Relaxed point defects in Y3BiO6 (R-3)

Each is one defect in a periodic cell, named by the atoms that it adds and removes. Nearby atoms may have rearranged, and its site needn't be the most stable one. Unless it was free, the lattice is the bulk crystal's, which may come from another functional.

Nb in place of one Y atom (Bi6NbO36Y17, charge +2), relaxed in r2SCAN:
60
Lattice="4.843 -8.3884 0 -4.843 -8.3884 0 0 0 -11.4793" pbc="T T T"
O 2.112 -11.347 -10.669
O -0.844 -9.261 -10.675
O -1.132 -13.134 -10.598
Y -2.396 -5.235 -10.06
Y 0.909 -7.764 -10.038
Y 1.474 -3.679 -10.034
O 0.659 -1.568 -9.928
O -3.964 -6.952 -9.79
O 3.237 -7.944 -9.697
Bi 0.024 -11.12 -9.59
O -1.069 -6.909 -9.265
O 1.874 -5.801 -9.16
O -0.623 -3.995 -9.21
Nb -0.914 -14.544 -9.1
Y 3.436 -10.275 -9.055
Y -2.487 -8.698 -9.066
O 0.7 -13.121 -8.49
O -2.039 -10.947 -8.462
O 1.221 -9.514 -8.484
Bi 0.01 -5.585 -7.602
O -0.972 -14.788 -7.186
O 3.644 -10.107 -6.864
O -2.766 -8.61 -6.875
Y 0.898 -13.397 -6.276
Y -2.355 -10.876 -6.262
Y 1.46 -9.295 -6.239
O -1.697 -5.361 -6.162
O 0.626 -7.184 -6.064
O 1.026 -4.226 -6.027
Bi 0.023 -0.053 -5.774
O -1.056 -12.591 -5.44
O 1.682 -11.445 -5.427
O -0.648 -9.617 -5.399
Y -1.476 -7.511 -5.239
Y 2.351 -5.909 -5.219
Y -0.937 -3.376 -5.224
O 2.792 -8.182 -4.661
O -3.654 -6.682 -4.658
O 0.821 -1.788 -4.629
Bi -0.01 -11.214 -3.815
O -1.214 -7.288 -3.025
O 2.058 -5.787 -3.036
O -0.833 -3.709 -3.018
Y 2.459 -8.078 -2.454
Y -3.368 -6.477 -2.44
Y 0.927 -2.24 -2.402
O 1.057 -9.845 -2.277
O 0.642 -12.776 -2.218
O -1.695 -10.955 -2.231
Bi 0 -5.603 -1.872
O -0.634 -15.219 -1.635
O 3.808 -9.738 -1.57
O -3.157 -8.617 -1.496
Y -1.466 -13.13 -1.403
Y 2.383 -11.513 -1.405
Y -0.888 -8.966 -1.406
O -2.084 -5.4 -0.755
O 0.924 -7.5 -0.749
O 1.262 -3.918 -0.74
Bi 4.829 -8.378 -0.076

Nb in place of one Y atom (Bi6NbO36Y17), loosely relaxed in r2SCAN:
60
Lattice="4.843 -8.3884 0 -4.843 -8.3884 0 0 0 -11.4793" pbc="T T T"
O 2.252 -11.422 -10.817
O -1.091 -9.027 -10.725
O -1.234 -13.292 -10.58
Y -2.295 -5.207 -10.115
Y 1.521 -3.631 -10.115
Y 0.744 -7.924 -10.014
O 0.569 -1.551 -10.003
O 3.134 -8.064 -9.805
O 0.779 -15.109 -9.533
O -0.435 -4.087 -9.482
Bi -0.061 -11.545 -9.151
Nb -1.146 -14.677 -9.08
Y 3.28 -10.526 -9.059
Y -2.576 -8.672 -9.07
O -1.098 -6.909 -9.102
O 1.727 -5.901 -9.105
O -2.214 -10.839 -8.477
O 1.132 -9.553 -8.443
O 2.001 -12.462 -8.259
Bi -0.079 -5.501 -7.609
O -0.949 -14.812 -7.153
O 3.661 -10.113 -6.856
O -2.763 -8.595 -6.844
Y 1.004 -13.278 -6.418
Y -2.318 -10.884 -6.27
Y 1.479 -9.298 -6.264
O 0.653 -7.15 -6.178
O 1.083 -4.198 -5.988
O -1.643 -5.355 -5.931
Bi -4.798 -8.413 -5.785
O -0.995 -12.588 -5.414
O -0.618 -9.604 -5.419
O 1.714 -11.414 -5.336
Y 2.392 -5.891 -5.26
Y -1.457 -7.501 -5.249
Y -0.9 -3.337 -5.2
O -3.653 -6.7 -4.688
O 2.773 -8.163 -4.647
O 0.863 -1.762 -4.619
Bi -0.005 -11.2 -3.822
O -1.197 -7.301 -3.054
O 2.086 -5.785 -3.064
O -0.815 -3.629 -3.003
Y -3.381 -6.491 -2.497
Y 2.445 -8.053 -2.443
Y 0.939 -2.226 -2.404
O 1.066 -9.821 -2.269
O 0.638 -12.783 -2.25
O -1.697 -10.951 -2.219
Bi -0.002 -5.612 -1.904
O -0.647 -15.209 -1.668
O -3.19 -8.616 -1.598
O 3.837 -9.666 -1.476
Y -1.451 -13.127 -1.409
Y 2.38 -11.495 -1.436
Y -0.923 -8.958 -1.391
O -2.07 -5.463 -0.856
O 0.885 -7.466 -0.756
O 1.286 -3.928 -0.804
Bi 0.007 -16.738 -0.054

Nb in place of one Y atom (Bi6NbO36Y17, charge -2), loosely relaxed in r2SCAN:
60
Lattice="4.843 -8.3884 0 -4.843 -8.3884 0 0 0 -11.4793" pbc="T T T"
O -1.506 -13.528 -10.837
O 2.295 -11.386 -10.812
O -1.058 -9.028 -10.72
Y 1.528 -3.706 -10.167
O 3.16 -7.948 -10.089
Y -2.414 -5.148 -10.064
O 0.549 -1.51 -10.11
Y 0.799 -7.866 -10.019
O -0.451 -4.109 -9.528
O 0.786 -15.179 -9.445
Nb -1.105 -14.59 -9.077
Y 3.306 -10.446 -9.111
Y -2.553 -8.727 -9.095
O -1.121 -6.895 -9.102
O 1.718 -5.904 -8.964
Bi -0.131 -11.672 -8.707
O -2.475 -10.929 -8.481
O 1.498 -9.214 -8.456
O 2.054 -12.508 -8.13
Bi -0.127 -5.473 -7.64
O -0.951 -14.823 -7.139
O 3.73 -10.165 -6.869
O -2.724 -8.634 -6.86
Y 1.024 -13.267 -6.278
Y -2.23 -10.946 -6.309
Y 1.466 -9.331 -6.322
O 0.623 -7.16 -6.191
O 1.125 -4.218 -5.985
Bi -4.78 -8.455 -5.83
O -1.621 -5.352 -5.811
O -0.613 -9.592 -5.37
O 1.762 -11.399 -5.255
Y -1.444 -7.514 -5.251
Y 2.374 -5.94 -5.292
O -0.985 -12.667 -5.223
Y -0.855 -3.338 -5.196
O 2.769 -8.204 -4.681
O -3.643 -6.732 -4.7
O 0.876 -1.759 -4.617
Bi 0.005 -11.169 -3.782
O -1.177 -7.292 -3.066
O 1.985 -5.837 -3.099
O -0.832 -3.586 -2.996
Y 2.433 -8.061 -2.472
Y -3.374 -6.488 -2.518
Y 0.929 -2.178 -2.399
O 0.649 -12.773 -2.25
O -1.698 -10.941 -2.206
O 1.074 -9.817 -2.203
Bi -0.032 -5.601 -1.899
O -0.646 -15.223 -1.838
O -3.146 -8.6 -1.676
Y -1.496 -13.163 -1.492
O 3.842 -9.624 -1.455
Y 2.393 -11.486 -1.415
Y -0.926 -8.944 -1.375
O 1.232 -3.884 -0.881
O 0.857 -7.436 -0.803
O -2.122 -5.469 -0.822
Bi 0.018 -16.64 -0.06

Nb in place of one Y atom (Bi6NbO36Y17, charge -4), loosely relaxed in r2SCAN:
60
Lattice="4.843 -8.3884 0 -4.843 -8.3884 0 0 0 -11.4793" pbc="T T T"
O -0.749 -13.941 -10.993
O -1.124 -8.845 -10.767
O 2.336 -11.511 -10.732
O 2.903 -8.387 -10.527
Y 0.803 -7.747 -10.119
Y 1.267 -3.653 -10.054
O 0.493 -1.554 -10.148
Y -2.233 -5.224 -10.041
O -4.108 -7.174 -9.318
O 2.009 -5.786 -9.262
Y 3.253 -10.179 -9.222
Nb -0.817 -14.252 -9.08
Y -2.596 -8.725 -9.052
O -1.097 -6.902 -8.903
O -0.656 -3.932 -8.937
Bi -0.467 -11.464 -8.771
O 1.086 -13.253 -8.502
O 1.428 -9.042 -8.417
O -2.677 -10.886 -8.338
Bi 0.126 -5.573 -7.557
O -0.971 -14.704 -7.038
O 3.701 -9.994 -6.919
O -2.761 -8.609 -6.798
Y 0.905 -13.325 -6.313
Y 1.466 -9.246 -6.309
Y -2.332 -10.863 -6.17
O -1.591 -5.313 -6.179
O 0.658 -7.146 -5.945
Bi -4.82 -8.374 -5.849
O 1.103 -4.21 -5.826
O 1.755 -11.415 -5.611
O -0.627 -9.579 -5.417
Y -1.45 -7.477 -5.266
Y -0.909 -3.29 -5.261
O -0.988 -12.566 -5.149
Y 2.402 -5.907 -5.111
O -3.587 -6.578 -4.759
O 0.835 -1.734 -4.66
O 2.77 -8.244 -4.62
Bi 0.14 -11.123 -3.828
O -1.29 -7.458 -3.136
O -1.017 -3.386 -3.111
O 2.143 -5.811 -3
O -1.63 -10.966 -2.503
Y -3.305 -6.56 -2.534
Y 2.445 -8.051 -2.421
Y 0.895 -2.223 -2.423
O 0.713 -12.764 -2.343
O 1.069 -9.837 -2.034
O -0.569 -15.296 -1.95
O -3.187 -8.711 -1.71
Y -1.364 -13.185 -1.562
O 3.865 -9.661 -1.455
Y -0.994 -8.943 -1.462
Y 2.391 -11.464 -1.391
Bi -0.05 -5.486 -1.101
O 0.803 -7.483 -0.905
O -2.339 -5.664 -0.724
O 1.59 -3.714 -0.744
Bi -0.029 -16.56 -0.043

Nb in place of one Y atom (Bi6NbO36Y17, charge -3, atomic moments summing to 0.9 μB), loosely relaxed in r2SCAN:
60
Lattice="4.843 -8.3884 0 -4.843 -8.3884 0 0 0 -11.4793" pbc="T T T"
Bi -0.013 -16.597 -11.476
O -1.445 -13.628 -10.915
O 2.226 -11.381 -10.804
O -1.055 -8.987 -10.727
Y 1.584 -3.763 -10.153
O 0.581 -1.496 -10.166
O 3.153 -8.061 -10.062
Y -2.44 -5.158 -10.052
Y 0.836 -7.861 -10
O -0.45 -4.092 -9.59
O -3.93 -6.857 -9.513
Nb -1.073 -14.548 -9.07
Y 3.298 -10.438 -9.134
Y -2.541 -8.719 -9.088
O -1.093 -6.881 -9.055
O 1.644 -5.883 -9.042
Bi -0.212 -11.674 -8.71
O -2.56 -10.93 -8.422
O 1.495 -9.22 -8.431
O 2.053 -12.496 -8.128
Bi -0.116 -5.423 -7.696
O -0.926 -14.847 -7.12
O 3.751 -10.175 -6.873
O -2.719 -8.613 -6.837
Y 1.038 -13.274 -6.268
Y -2.256 -10.925 -6.265
Y 1.472 -9.322 -6.319
O 0.63 -7.14 -6.223
O 1.142 -4.21 -5.93
Bi -4.771 -8.448 -5.828
O -1.615 -5.341 -5.804
O -0.604 -9.576 -5.364
O 1.771 -11.388 -5.252
Y -1.421 -7.488 -5.265
Y 2.377 -5.95 -5.305
O -0.976 -12.671 -5.205
Y -0.845 -3.347 -5.187
O 2.756 -8.216 -4.682
O -3.626 -6.737 -4.701
O 0.879 -1.756 -4.586
Bi 0.019 -11.162 -3.781
O -1.155 -7.281 -3.072
O 1.953 -5.844 -3.114
O -0.82 -3.583 -2.982
Y 2.441 -8.066 -2.475
Y -3.365 -6.5 -2.518
Y 0.93 -2.161 -2.354
O 0.667 -12.768 -2.261
O -1.686 -10.942 -2.205
O 1.079 -9.825 -2.194
O -0.64 -15.222 -1.94
Bi -0.018 -5.599 -1.882
O -3.127 -8.593 -1.671
Y -1.485 -13.183 -1.538
Y 2.398 -11.487 -1.397
O 3.831 -9.626 -1.447
Y -0.924 -8.937 -1.376
O 1.265 -3.898 -0.874
O 0.875 -7.441 -0.805
O -2.125 -5.47 -0.812

Nb in place of one Y atom (Bi6NbO36Y17, charge -1, atomic moments summing to 0.8 μB), loosely relaxed in r2SCAN:
60
Lattice="4.843 -8.3884 0 -4.843 -8.3884 0 0 0 -11.4793" pbc="T T T"
O 2.248 -11.423 -10.805
O -1.406 -13.337 -10.713
O -1.067 -9.049 -10.729
Y -2.354 -5.202 -10.077
Y 1.487 -3.672 -10.147
O 3.159 -7.952 -10.049
Y 0.785 -7.895 -10.023
O 0.541 -1.548 -10.036
O 0.803 -15.182 -9.467
O -0.47 -4.114 -9.492
Nb -1.107 -14.6 -9.064
Y 3.273 -10.49 -9.076
Y -2.555 -8.721 -9.082
O -1.103 -6.917 -9.092
Bi -0.083 -11.695 -8.969
O 1.725 -5.909 -9.015
O -2.36 -10.925 -8.474
O 1.384 -9.317 -8.441
O 2.006 -12.44 -8.18
Bi -0.083 -5.504 -7.624
O -0.95 -14.815 -7.137
O 3.712 -10.142 -6.851
O -2.744 -8.621 -6.853
Y 1.017 -13.293 -6.342
Y -2.306 -10.909 -6.282
Y 1.497 -9.297 -6.287
O 0.648 -7.151 -6.156
O 1.099 -4.219 -5.967
O -1.638 -5.362 -5.879
Bi -4.784 -8.434 -5.81
O -0.987 -12.609 -5.354
O -0.606 -9.607 -5.433
O 1.732 -11.412 -5.305
Y -1.448 -7.514 -5.253
Y 2.391 -5.913 -5.262
Y -0.884 -3.347 -5.202
O -3.652 -6.705 -4.694
O 2.787 -8.18 -4.649
O 0.879 -1.767 -4.63
Bi 0.005 -11.179 -3.81
O -1.184 -7.294 -3.073
O 2.045 -5.804 -3.074
O -0.841 -3.593 -3.006
Y -3.38 -6.492 -2.504
Y 2.449 -8.051 -2.436
Y 0.927 -2.196 -2.404
O 0.642 -12.773 -2.261
O -1.701 -10.952 -2.22
O 1.073 -9.818 -2.241
Bi -0.024 -5.603 -1.912
O -0.644 -15.207 -1.718
O -3.159 -8.612 -1.677
Y -1.481 -13.131 -1.442
Y 2.383 -11.49 -1.417
O 3.839 -9.642 -1.443
Y -0.93 -8.952 -1.39
O 1.235 -3.899 -0.855
O 0.857 -7.439 -0.798
O -2.099 -5.475 -0.828
Bi 0.031 -16.686 -0.033

Nb in place of one Y atom (Bi6NbO36Y17, charge +1, atomic moments summing to 0.9 μB), loosely relaxed in r2SCAN:
60
Lattice="4.843 -8.3884 0 -4.843 -8.3884 0 0 0 -11.4793" pbc="T T T"
O 2.091 -11.347 -10.672
O -0.868 -9.241 -10.679
O -1.13 -13.183 -10.65
Y 0.897 -7.78 -10.045
Y -2.395 -5.236 -10.045
Y 1.488 -3.701 -10.028
O 0.65 -1.559 -9.952
O 3.148 -8.024 -9.755
O -3.881 -6.95 -9.778
Bi 0.009 -11.167 -9.573
O -1.058 -6.905 -9.22
O 1.773 -5.812 -9.176
O -0.621 -3.982 -9.23
Nb -0.922 -14.566 -9.068
Y 3.411 -10.267 -9.066
Y -2.483 -8.688 -9.069
O 1.175 -9.555 -8.463
O 0.8 -13.02 -8.447
O -2.066 -10.938 -8.447
Bi 0.009 -5.568 -7.624
O -0.874 -14.85 -7.129
O 3.64 -10.115 -6.865
O -2.76 -8.604 -6.862
Y 0.913 -13.388 -6.271
Y -2.355 -10.876 -6.247
Y 1.461 -9.304 -6.238
O 0.642 -7.184 -6.089
O -1.692 -5.349 -6.098
O 1.043 -4.221 -6.01
Bi -4.814 -8.432 -5.764
O -1.044 -12.583 -5.441
O 1.691 -11.428 -5.377
O -0.642 -9.608 -5.396
Y -1.467 -7.498 -5.242
Y 2.367 -5.908 -5.236
Y -0.921 -3.37 -5.207
O 2.784 -8.182 -4.653
O -3.654 -6.694 -4.648
O 0.84 -1.803 -4.6
Bi -0.017 -11.203 -3.804
O 2.05 -5.79 -3.054
O -1.214 -7.286 -3.034
O -0.84 -3.686 -3
Y 2.465 -8.081 -2.446
Y -3.369 -6.485 -2.436
Y 0.916 -2.215 -2.368
O 1.053 -9.845 -2.273
O 0.648 -12.773 -2.224
O -1.701 -10.947 -2.201
Bi 0.001 -5.596 -1.876
O -0.638 -15.213 -1.674
O 3.801 -9.726 -1.514
O -3.156 -8.606 -1.496
Y -1.465 -13.133 -1.402
Y 2.381 -11.504 -1.397
Y -0.901 -8.954 -1.396
O 0.911 -7.489 -0.769
O -2.081 -5.392 -0.756
O 1.251 -3.925 -0.74
Bi -0.017 -16.716 -0.012
